Relaxed surfaces of TeNi2Cu2O6 (C2/m)

Miller indices refer to the conventional cell with roughly a = 5.2 Å, b = 9.0 Å, c = 6.0 Å, beta = 105.8°. A slab's termination, or an adsorbate's site, needn't be the most stable one. Unless it was free, the lattice is the bulk crystal's, which may come from another functional.

A (010) slab with H2O added as an adsorbate (8 Cu, 2 H, 8 Ni, 25 O and 4 Te atoms), relaxed in r2SCAN+U with the first 14 atoms held:
47
Lattice="6.8393 0 0 -1.201 8.8415 0 0 0 21.8247" pbc="T T F"
O 1.779 0.861 5.978
O 1.02 3.572 5.983
O 4.601 5.282 5.979
O 3.836 7.993 5.984
Cu 3.407 0.004 6.089
Ni 6.828 0.005 6.065
Ni 2.814 4.424 6.065
Cu 6.231 4.428 6.091
Te 1.399 2.215 7.336
Te 4.217 6.635 7.336
O 6.496 1.426 7.381
O 3.144 3.001 7.378
O 2.475 5.845 7.381
O -0.878 7.424 7.377
Cu 3.415 0.006 8.823
O 1.838 0.971 8.833
O 0.969 3.455 8.843
Cu 6.235 4.426 8.83
O 4.655 5.389 8.833
O 3.787 7.874 8.841
Ni 2.814 4.419 8.898
Ni 5.637 8.839 8.888
Ni 1.414 2.211 10.447
Ni 4.224 6.624 10.432
O 6.402 1.237 10.474
Cu 4.831 2.206 10.483
O 3.26 3.174 10.486
O 2.381 5.649 10.502
Cu 0.805 6.609 10.494
O -0.765 7.584 10.485
O 1.756 0.775 11.909
O 4.581 5.211 11.932
Te 0.011 0.009 11.966
O 1.11 3.591 12.007
Te 2.838 4.401 12
O 3.92 8.034 11.96
Cu 4.884 2.222 13.219
Cu 0.848 6.63 13.22
O 6.465 1.322 13.333
Ni 4.275 6.616 13.259
Ni 1.503 2.141 13.354
O 3.286 3.092 13.356
O 2.474 5.774 13.351
O -0.768 7.516 13.368
H 1.372 0.02 14.633
H 2.802 0.553 14.903
O 1.873 0.818 14.896

A (010) slab with H2O added as an adsorbate (8 Cu, 2 H, 8 Ni, 25 O and 4 Te atoms), relaxed in r2SCAN+U with the first 14 atoms held:
47
Lattice="6.8393 0 0 -1.201 8.8415 0 0 0 21.8247" pbc="T T F"
O 1.779 0.861 5.978
O 1.02 3.572 5.983
O 4.601 5.282 5.979
O 3.836 7.993 5.984
Cu 3.407 0.004 6.089
Ni 6.828 0.005 6.065
Ni 2.814 4.424 6.065
Cu 6.231 4.428 6.091
Te 1.399 2.215 7.336
Te 4.217 6.635 7.336
O 6.496 1.426 7.381
O 3.144 3.001 7.378
O 2.475 5.845 7.381
O -0.878 7.424 7.377
Cu 3.415 0.007 8.824
O 1.837 0.972 8.833
O 0.968 3.456 8.841
Cu 6.232 4.423 8.825
O 4.655 5.389 8.833
O 3.787 7.875 8.84
Ni 2.812 4.421 8.898
Ni 5.636 8.841 8.888
Ni 1.409 2.214 10.444
Ni 4.223 6.624 10.431
O 6.399 1.241 10.473
Cu 4.825 2.208 10.478
O 3.253 3.178 10.487
O 2.378 5.653 10.502
Cu 0.806 6.62 10.498
O -0.768 7.589 10.487
O 1.748 0.783 11.915
O 4.573 5.212 11.933
Te 0.005 0.013 11.967
O 1.106 3.594 12.006
Te 2.831 4.405 12.002
O 3.914 8.035 11.956
Cu 4.873 2.227 13.224
Cu 0.835 6.625 13.223
O 6.452 1.325 13.332
Ni 4.267 6.618 13.26
Ni 1.489 2.147 13.357
O 3.274 3.094 13.359
O 2.466 5.78 13.352
O -0.778 7.518 13.374
H 1.365 0.031 14.64
H 2.817 0.539 14.804
O 1.895 0.814 14.888

A (010) slab with NH3 added as an adsorbate (8 Cu, 3 H, 1 N, 8 Ni, 24 O and 4 Te atoms, net moment 2 μB), relaxed in r2SCAN+U with the first 14 atoms held:
48
Lattice="6.8393 0 0 -1.201 8.8415 0 0 0 21.8247" pbc="T T F"
O 1.779 0.861 5.978
O 1.02 3.572 5.983
O 4.601 5.282 5.979
O 3.836 7.993 5.984
Cu 3.407 0.004 6.089
Ni 6.828 0.005 6.065
Ni 2.814 4.424 6.065
Cu 6.231 4.428 6.091
Te 1.399 2.215 7.336
Te 4.217 6.635 7.336
O 6.496 1.426 7.381
O 3.144 3.001 7.378
O 2.475 5.845 7.381
O -0.878 7.424 7.377
Cu 3.407 0.003 8.818
O 1.837 0.973 8.837
O 0.968 3.459 8.84
Cu 6.225 4.424 8.833
O 4.645 5.392 8.848
O 3.777 7.878 8.821
Ni 6.823 0.011 8.885
Ni 2.807 4.427 8.898
Ni 1.401 2.201 10.434
O 6.426 1.294 10.466
Cu 4.843 2.246 10.491
O 3.258 3.197 10.515
O 2.347 5.658 10.503
Cu 0.774 6.628 10.483
Ni 4.173 6.66 10.451
O -0.799 7.593 10.46
O 3.788 8.203 11.759
Te 5.537 8.814 11.949
O 1.666 0.742 11.983
O 1.038 3.628 11.951
Te 2.779 4.422 12.005
O 4.491 5.301 12.045
Ni 1.339 2.186 13.246
Cu 4.774 2.194 13.237
Cu 0.711 6.578 13.194
O -0.947 7.391 13.272
O 6.388 1.304 13.382
O 3.143 3.045 13.351
O 2.37 5.76 13.374
Ni 4.139 6.527 13.421
H 2.689 7.976 14.744
H 4.207 8.629 14.667
N 3.681 7.766 14.816
H 3.873 7.418 15.749

A (010) slab with NH3 added as an adsorbate (8 Cu, 3 H, 1 N, 8 Ni, 24 O and 4 Te atoms), relaxed in r2SCAN+U with the first 14 atoms held:
48
Lattice="6.8393 0 0 -1.201 8.8415 0 0 0 21.8247" pbc="T T F"
O 1.779 0.861 5.978
O 1.02 3.572 5.983
O 4.601 5.282 5.979
O 3.836 7.993 5.984
Cu 3.407 0.004 6.089
Ni 6.828 0.005 6.065
Ni 2.814 4.424 6.065
Cu 6.231 4.428 6.091
Te 1.399 2.215 7.336
Te 4.217 6.635 7.336
O 6.496 1.426 7.381
O 3.144 3.001 7.378
O 2.475 5.845 7.381
O -0.878 7.424 7.377
Cu 3.407 -0.001 8.823
O 1.834 0.97 8.835
O 0.967 3.458 8.835
Cu 6.229 4.426 8.828
O 4.653 5.394 8.841
O 3.783 7.876 8.836
Ni 6.825 0.005 8.89
Ni 2.811 4.426 8.896
Ni 1.402 2.214 10.427
Ni 4.208 6.637 10.449
O 6.394 1.253 10.487
Cu 4.825 2.226 10.492
O 3.252 3.193 10.496
O 2.366 5.668 10.485
Cu 0.792 6.634 10.48
O -0.782 7.602 10.479
O 1.717 0.799 11.949
O 1.056 3.624 11.922
O 3.87 8.071 11.927
Te 2.795 4.437 11.995
O 4.511 5.265 12.01
Te 5.617 8.833 11.977
Ni 1.372 2.221 13.247
Cu 4.801 2.225 13.217
Cu 0.733 6.599 13.213
O 3.168 3.064 13.349
O -0.829 7.521 13.343
O 6.42 1.349 13.361
O 2.327 5.728 13.358
Ni 4.11 6.702 13.378
H 4.131 8.81 14.762
N 3.629 7.94 14.942
H 2.633 8.133 14.912
H 3.858 7.625 15.877

A (010) slab (8 Cu, 8 Ni, 24 O and 4 Te atoms), relaxed in r2SCAN+U with the first 14 atoms held:
44
Lattice="6.8393 0 0 -1.201 8.8415 0 0 0 21.8247" pbc="T T F"
O 1.779 0.861 5.978
O 1.02 3.572 5.983
O 4.601 5.282 5.979
O 3.836 7.993 5.984
Cu 3.407 0.004 6.089
Ni 6.828 0.005 6.065
Ni 2.814 4.424 6.065
Cu 6.231 4.428 6.091
Te 1.399 2.215 7.336
Te 4.217 6.635 7.336
O 6.496 1.426 7.381
O 3.144 3.001 7.378
O 2.475 5.845 7.381
O -0.878 7.424 7.377
Cu 3.41 0.002 8.825
O 1.835 0.971 8.836
O 0.967 3.456 8.838
Cu 6.23 4.423 8.826
O 4.654 5.391 8.836
O 3.785 7.876 8.838
Ni 6.831 0.003 8.895
Ni 2.811 4.423 8.895
Ni 1.401 2.212 10.432
Ni 4.221 6.633 10.432
O 6.397 1.245 10.49
Cu 4.822 2.214 10.502
O 3.246 3.18 10.49
O 2.377 5.665 10.49
Cu 0.802 6.634 10.5
O -0.774 7.601 10.49
O 1.736 0.791 11.947
O 1.068 3.634 11.948
O 4.555 5.211 11.947
O 3.888 8.054 11.948
Te 6.832 0.002 11.991
Te 2.812 4.423 11.991
Cu 4.822 2.213 13.236
Cu 0.801 6.633 13.237
O 6.451 1.358 13.346
Ni 1.402 2.212 13.262
O 3.192 3.067 13.347
O 2.431 5.778 13.346
Ni 4.221 6.632 13.262
O -0.828 7.488 13.347
